Relaxed structures from a DFT study of PH3 adsorbed on Rh(111)

They can include metastable forms and reference structures, such as a clean host or a free molecule. Learned potentials proposed many of the starting structures, and made any amorphous part.

A slab (H3PRh64), relaxed in rev-vdW-DF2 with the first 32 atoms held:
68
Lattice="10.7803 0 0 -5.3901 9.336 0 0 0 22.5" pbc="T T F"
Rh 0 1.556 6
Rh 2.695 1.556 6
Rh 5.39 1.556 6
Rh 8.085 1.556 6
Rh -1.347 3.89 6
Rh 1.347 3.89 6
Rh 4.043 3.89 6
Rh 6.738 3.89 6
Rh -2.695 6.224 6
Rh 0 6.224 6
Rh 2.695 6.224 6
Rh 5.39 6.224 6
Rh -4.043 8.558 6
Rh -1.348 8.558 6
Rh 1.348 8.558 6
Rh 4.043 8.558 6
Rh 1.347 0.778 8.2
Rh 4.043 0.778 8.2
Rh 6.738 0.778 8.2
Rh 9.433 0.778 8.2
Rh 0 3.112 8.2
Rh 2.695 3.112 8.2
Rh 5.39 3.112 8.2
Rh 8.085 3.112 8.2
Rh -1.347 5.446 8.2
Rh 1.347 5.446 8.2
Rh 4.043 5.446 8.2
Rh 6.738 5.446 8.2
Rh -2.695 7.78 8.2
Rh 0 7.78 8.2
Rh 2.695 7.78 8.2
Rh 5.39 7.78 8.2
Rh 2.696 0.002 10.367
Rh 5.391 0 10.379
Rh 10.768 0.003 10.368
Rh 1.342 2.337 10.366
Rh 4.041 2.332 10.367
Rh 6.732 2.333 10.365
Rh 9.423 2.333 10.367
Rh -0.003 4.677 10.367
Rh 2.687 4.677 10.368
Rh 5.384 4.671 10.365
Rh 8.079 4.671 10.365
Rh -1.349 7.007 10.365
Rh 1.342 7.014 10.379
Rh 4.033 7.008 10.363
Rh 6.732 7.006 10.365
Rh 2.682 9.334 10.379
Rh -0.006 1.563 12.533
Rh 2.682 1.563 12.533
Rh 5.372 1.576 12.534
Rh 8.083 1.573 12.528
Rh -1.355 3.896 12.532
Rh 1.339 3.892 12.533
Rh 4.035 3.894 12.531
Rh 6.73 3.898 12.531
Rh -2.706 6.228 12.531
Rh -0.016 6.218 12.53
Rh 2.695 6.214 12.53
Rh 5.383 6.228 12.531
Rh -4.052 8.563 12.531
Rh -1.375 8.563 12.531
Rh 4.05 8.562 12.533
Rh 1.34 8.562 12.675
P 1.319 8.574 14.891
H 7.076 0.43 15.575
H 2.158 7.662 15.589
H 0.1 8.305 15.572
